Relaxed structures: I4/mcm Hf2Ge(101) on Pnma NiSi(001)

3 cells of Hf2Ge(101) on 5 of NiSi(001), with [10-1] along [120]; the film is strained by +4.7% and −2.2% in the plane and −0.4% along its normal. The learned potential PET-MAD placed the film on the substrate, for up to three pairs of terminations. DFT then relaxed up to 6 Å on each side of the interface, with the rest of the substrate held and the rest of the film rigid, and the same atoms of each slab alone.

The interface (18 Ge, 36 Hf, 50 Ni and 50 Si atoms), relaxed in r2SCAN+rVV10:
154
Lattice="-6.657 5.109 0 -3.3285 -10.218 0 0 0 38.4" pbc="T T F"
Si -4.159 -9.282 6.841
Si -7.488 -4.173 6.841
Si -4.159 -4.173 6.841
Si -7.488 0.936 6.841
Si -4.159 0.936 6.841
Ni -5.825 -7.796 7.258
Ni -9.154 -2.687 7.258
Ni -5.825 -2.687 7.258
Ni -2.497 -2.687 7.258
Ni -5.825 2.421 7.258
Ni -9.153 -5.196 7.92
Ni -5.824 -5.196 7.92
Ni -2.496 -5.196 7.92
Ni -5.824 -0.087 7.92
Ni -2.496 -0.087 7.92
Si -7.489 -6.755 8.395
Si -4.161 -6.755 8.395
Si -7.489 -1.646 8.395
Si -4.161 -1.646 8.395
Si -0.832 -1.646 8.395
Si -9.153 -3.497 9.413
Si -5.825 -3.497 9.413
Si -2.496 -3.497 9.413
Si -5.825 1.612 9.413
Si -2.496 1.612 9.413
Ni -7.49 -5.085 9.968
Ni -4.161 -5.085 9.968
Ni -7.49 0.024 9.968
Ni -4.161 0.024 9.968
Ni -0.833 0.024 9.968
Ni -4.161 -7.619 10.628
Ni -7.489 -2.51 10.628
Ni -4.161 -2.51 10.628
Ni -0.832 -2.51 10.628
Ni -4.161 2.599 10.628
Si -5.824 -6.025 11.225
Si -2.496 -6.025 11.225
Si -5.824 -0.916 11.225
Si -2.496 -0.916 11.225
Si -5.824 4.193 11.225
Si -4.161 -9.304 12.14
Si -7.489 -4.195 12.14
Si -4.161 -4.195 12.14
Si -7.489 0.914 12.14
Si -4.161 0.914 12.14
Ni -5.825 -7.705 12.728
Ni -9.153 -2.595 12.728
Ni -5.825 -2.595 12.728
Ni -2.496 -2.595 12.728
Ni -5.825 2.513 12.728
Ni -9.153 -5.15 13.411
Ni -5.825 -5.15 13.411
Ni -2.496 -5.15 13.411
Ni -5.825 -0.041 13.411
Ni -2.496 -0.041 13.411
Si -7.489 -6.749 13.999
Si -4.161 -6.749 13.999
Si -7.489 -1.64 13.999
Si -4.161 -1.64 13.999
Si -0.832 -1.64 13.999
Si -9.157 -3.455 14.926
Si -2.481 -3.485 14.894
Si -5.807 1.64 14.914
Si -2.52 1.648 14.91
Si -5.799 -3.491 14.958
Ni -0.819 0.061 15.437
Ni -7.511 0.012 15.476
Ni -4.154 0.033 15.521
Ni -7.527 -5.084 15.614
Ni -4.149 -5.072 15.581
Ni -4.236 -7.548 16.188
Ni -7.492 -2.565 16.181
Ni -4.058 -2.564 16.177
Ni -7.475 2.587 16.166
Ni -4.159 2.616 16.207
Si -5.805 -0.975 16.712
Si -2.452 -0.949 16.774
Si -2.507 -6.111 16.87
Si -5.832 -5.943 16.941
Si -5.893 4.159 16.851
Si -4.269 -9.278 17.536
Si -7.453 0.852 17.567
Si -4.234 0.919 17.742
Si -3.987 -4.196 17.902
Si -7.71 -4.082 17.929
Ni -5.677 -2.658 18.098
Ni -5.917 2.415 18.338
Ni -5.877 -7.694 18.401
Ni -2.864 -7.754 18.456
Ni -2.074 -2.551 18.468
Ni -2.455 0.042 18.851
Ni -9.697 -5.297 19.023
Ni -2.179 -5.236 19.007
Ni -5.912 -4.963 19.029
Ni -5.993 -0.151 18.971
Si -7.436 -1.956 19.24
Si -3.996 -1.521 19.169
Si -7.618 -6.405 19.297
Si -4.602 -8.673 20.157
Si -7.343 1.596 20.161
Hf -4.226 1.272 20.641
Hf -3.531 -3.79 20.738
Hf -8.407 -3.847 20.822
Ge -3.428 -6.506 20.94
Ge -5.752 3.733 21.242
Hf -1.848 -0.891 21.303
Ge -4.801 -1.394 21.366
Hf -6.113 -5.989 21.578
Hf -7.411 -0.714 21.593
Hf -4.851 -8.442 22.872
Hf -6.009 -3.325 22.925
Hf -7.117 1.865 22.891
Ge -8.764 -2.517 23.207
Ge -3.226 -2.497 23.203
Ge -4.311 2.56 23.193
Hf -3.505 -5.263 23.582
Hf -8.959 -5.248 23.685
Hf -4.564 -0.117 23.703
Hf -1.63 -0.791 24.845
Hf -6.081 -5.905 24.863
Hf -7.199 -0.78 24.865
Ge -7.469 -3.519 25.291
Ge -1.933 -3.538 25.27
Ge -3.013 1.58 25.281
Hf -3.548 -7.904 25.646
Hf -4.675 -2.781 25.632
Hf -5.772 2.326 25.637
Hf -8.941 -5.309 26.949
Hf -3.394 -5.309 26.949
Hf -4.503 -0.2 26.949
Ge -6.145 -4.556 27.323
Ge -7.254 0.553 27.323
Ge -1.707 0.553 27.323
Hf -6.425 -7.297 27.736
Hf -7.535 -2.188 27.736
Hf -1.987 -2.188 27.736
Hf -3.46 -7.953 28.97
Hf -4.57 -2.844 28.97
Hf -5.679 2.265 28.97
Ge -4.85 -5.6 29.342
Ge -5.96 -0.491 29.342
Ge -0.412 -0.491 29.342
Hf -7.608 -4.809 29.789
Hf -2.061 -4.809 29.789
Hf -3.17 0.3 29.789
Hf -6.44 -7.281 30.933
Hf -7.55 -2.172 30.933
Hf -2.002 -2.172 30.933
Hf -3.773 -9.305 31.641
Ge -3.61 -6.628 31.563
Hf -4.883 -4.196 31.641
Ge -4.72 -1.518 31.563
Hf -5.992 0.912 31.641
Ge -5.829 3.59 31.563

The strained slab of I4/mcm Hf2Ge(101) alone (18 Ge and 36 Hf atoms), relaxed in r2SCAN+rVV10:
54
Lattice="-6.657 5.109 0 -3.3285 -10.218 0 0 0 24" pbc="T T F"
Ge -3.386 -6.586 6.689
Hf -8.577 -3.882 6.652
Hf -3.03 -3.882 6.652
Ge -4.496 -1.477 6.689
Hf -4.139 1.227 6.652
Ge -5.605 3.632 6.689
Hf -6.099 -5.902 7.362
Hf -7.209 -0.793 7.362
Hf -1.661 -0.793 7.362
Hf -4.892 -8.373 8.504
Hf -6.002 -3.264 8.504
Hf -7.111 1.845 8.504
Ge -8.768 -2.477 8.943
Ge -3.22 -2.477 8.943
Ge -4.33 2.632 8.943
Hf -9.038 -5.234 9.3
Hf -3.49 -5.234 9.3
Hf -4.6 -0.125 9.3
Hf -6.072 -5.894 10.564
Hf -7.181 -0.785 10.564
Hf -1.634 -0.785 10.564
Ge -7.468 -3.523 10.956
Ge -1.92 -3.523 10.956
Ge -3.03 1.586 10.956
Hf -3.546 -7.897 11.355
Hf -4.655 -2.788 11.355
Hf -5.765 2.321 11.355
Hf -8.954 -5.306 12.641
Hf -3.406 -5.306 12.641
Hf -4.516 -0.197 12.641
Ge -6.157 -4.553 13.014
Ge -7.267 0.556 13.014
Ge -1.719 0.556 13.014
Hf -6.438 -7.294 13.428
Hf -7.547 -2.185 13.428
Hf -2 -2.185 13.428
Hf -3.473 -7.95 14.662
Hf -4.582 -2.841 14.662
Hf -5.692 2.268 14.662
Ge -4.863 -5.597 15.034
Ge -5.972 -0.488 15.034
Ge -0.425 -0.488 15.034
Hf -7.621 -4.806 15.481
Hf -2.074 -4.806 15.481
Hf -3.183 0.303 15.481
Hf -6.453 -7.278 16.625
Hf -7.562 -2.169 16.625
Hf -2.015 -2.169 16.625
Hf -3.786 -9.302 17.333
Ge -3.623 -6.624 17.255
Hf -4.896 -4.193 17.333
Ge -4.732 -1.515 17.255
Hf -6.005 0.916 17.333
Ge -5.842 3.594 17.255
